Relaxed surfaces of CdNiPd2 (P4/mmm)

Miller indices refer to the conventional cell with roughly a = 4.0 Å, c = 3.6 Å. A slab's termination, or an adsorbate's site, needn't be the most stable one. Unless it was free, the lattice is the bulk crystal's, which may come from another functional.

A (111) slab (5 Cd, 5 Ni and 10 Pd atoms, net moment 4.6 μB), relaxed in PBEsol:
20
Lattice="5.4147 0 0 2.4951 4.8056 0 0 0 23.3124" pbc="T T F"
Cd 5.356 3.254 7.001
Pd 4.128 0.823 7.253
Pd 2.633 3.284 7.253
Ni 1.393 0.846 7.35
Pd 5.649 1.816 9.413
Pd 4.215 4.177 9.413
Ni 6.881 4.18 9.429
Cd 2.945 1.789 9.453
Cd 0.424 0.258 11.656
Pd 3.132 0.258 11.656
Pd 1.672 2.661 11.656
Ni 4.379 2.661 11.656
Ni 1.878 1.141 13.884
Pd 4.544 1.145 13.899
Pd 3.11 3.505 13.899
Cd 5.813 3.532 13.859
Ni 7.366 4.475 15.962
Pd 6.126 2.037 16.059
Pd 4.631 4.498 16.059
Cd 3.403 2.068 16.312

A (101) slab (8 Cd, 8 Ni and 16 Pd atoms, net moment 7.1 μB), relaxed in PBEsol:
32
Lattice="5.4147 0 0 0 7.952 0 0 0 25.1761" pbc="T T F"
Pd 4.319 5.964 7.507
Ni 1.672 5.964 7.581
Cd 0.133 0.225 8.319
Cd 0.133 3.751 8.319
Pd 2.852 0.005 8.662
Pd 2.852 3.971 8.662
Pd 1.355 1.988 9.923
Ni 4.036 1.988 9.863
Pd 1.123 5.964 9.924
Ni 3.92 5.964 9.972
Pd 5.142 0.023 11.137
Pd 5.142 3.953 11.137
Cd 2.431 4.027 11.322
Cd 2.431 7.901 11.322
Pd 3.703 1.988 12.546
Ni 1.045 1.988 12.572
Ni 1.026 5.964 12.604
Pd 3.783 5.964 12.63
Cd 5.055 0.051 13.854
Cd 5.055 3.925 13.854
Pd 2.343 3.999 14.039
Pd 2.343 7.929 14.039
Ni 3.565 1.988 15.204
Pd 0.948 1.988 15.252
Pd 0.716 5.964 15.253
Ni 3.449 5.964 15.313
Pd 4.634 3.981 16.514
Pd 4.634 7.947 16.514
Cd 1.938 4.201 16.858
Cd 1.938 7.727 16.858
Ni 0.399 1.988 17.595
Pd 3.166 1.988 17.669

A (212) slab (18 Cd, 18 Ni and 36 Pd atoms, net moment 15.8 μB), relaxed in PBEsol:
72
Lattice="5.4147 0 0 -0.4245 16.7952 0 0 0 25.8812" pbc="T T F"
Cd 2.445 15.963 7.168
Pd -0.327 15.88 7.391
Pd 4.157 5.029 7.977
Pd 1.228 13.629 7.953
Ni 1.32 4.985 8.097
Ni 3.883 13.653 8.05
Cd 2.88 2.716 8.214
Cd -0.052 11.297 8.28
Pd 2.639 11.367 8.525
Pd 0.15 2.774 8.551
Pd 4.162 9.022 9.115
Pd 1.656 0.554 9.163
Ni 4.339 0.554 9.176
Ni 1.381 9.067 9.221
Cd 2.834 6.737 9.508
Pd 0.154 6.705 9.643
Pd 2.712 15.103 9.819
Cd 0.009 15.079 9.879
Pd 1.778 4.284 10.372
Ni 4.432 4.308 10.366
Pd 4.196 12.748 10.419
Ni 1.452 12.756 10.423
Pd 3.185 2.021 10.998
Cd 2.926 10.445 11.018
Pd 0.219 10.484 10.987
Cd 0.481 2.001 11.118
Pd 1.683 8.095 11.6
Ni 4.384 8.105 11.576
Ni 1.464 16.526 11.764
Pd 4.158 16.525 11.781
Cd 0.476 5.756 12.231
Pd 3.187 5.809 12.159
Pd 0.215 14.196 12.366
Cd 2.924 14.196 12.357
Ni 1.884 3.479 12.941
Pd 4.592 3.479 12.941
Pd 1.672 11.877 12.941
Ni 4.379 11.877 12.941
Cd 0.42 9.557 13.524
Pd 3.129 9.557 13.516
Cd 3.293 1.202 13.65
Pd 0.582 1.148 13.722
Ni 1.88 7.227 14.117
Pd 4.601 7.228 14.1
Ni 4.375 15.648 14.306
Pd 1.661 15.658 14.281
Cd 3.288 4.957 14.763
Pd 0.583 4.937 14.883
Cd 0.418 13.308 14.864
Pd 3.125 13.269 14.894
Pd 1.991 2.674 15.509
Ni 4.751 2.65 15.515
Ni 1.892 10.997 15.458
Pd 4.563 11.005 15.462
Cd 3.336 8.674 16.002
Pd 0.632 8.65 16.062
Pd 3.615 0.252 16.238
Cd 0.935 0.221 16.373
Pd 2.112 6.403 16.718
Ni 4.845 6.404 16.705
Ni 1.963 14.686 16.66
Pd 4.597 14.731 16.766
Pd 3.619 4.184 17.33
Pd 0.705 12.386 17.356
Cd 3.396 12.456 17.601
Cd 0.889 4.242 17.668
Ni 2.448 1.973 17.784
Ni 4.876 10.1 17.831
Pd 5.026 1.929 17.904
Pd 2.116 10.124 17.928
Pd 3.671 7.873 18.491
Cd 0.899 7.79 18.713
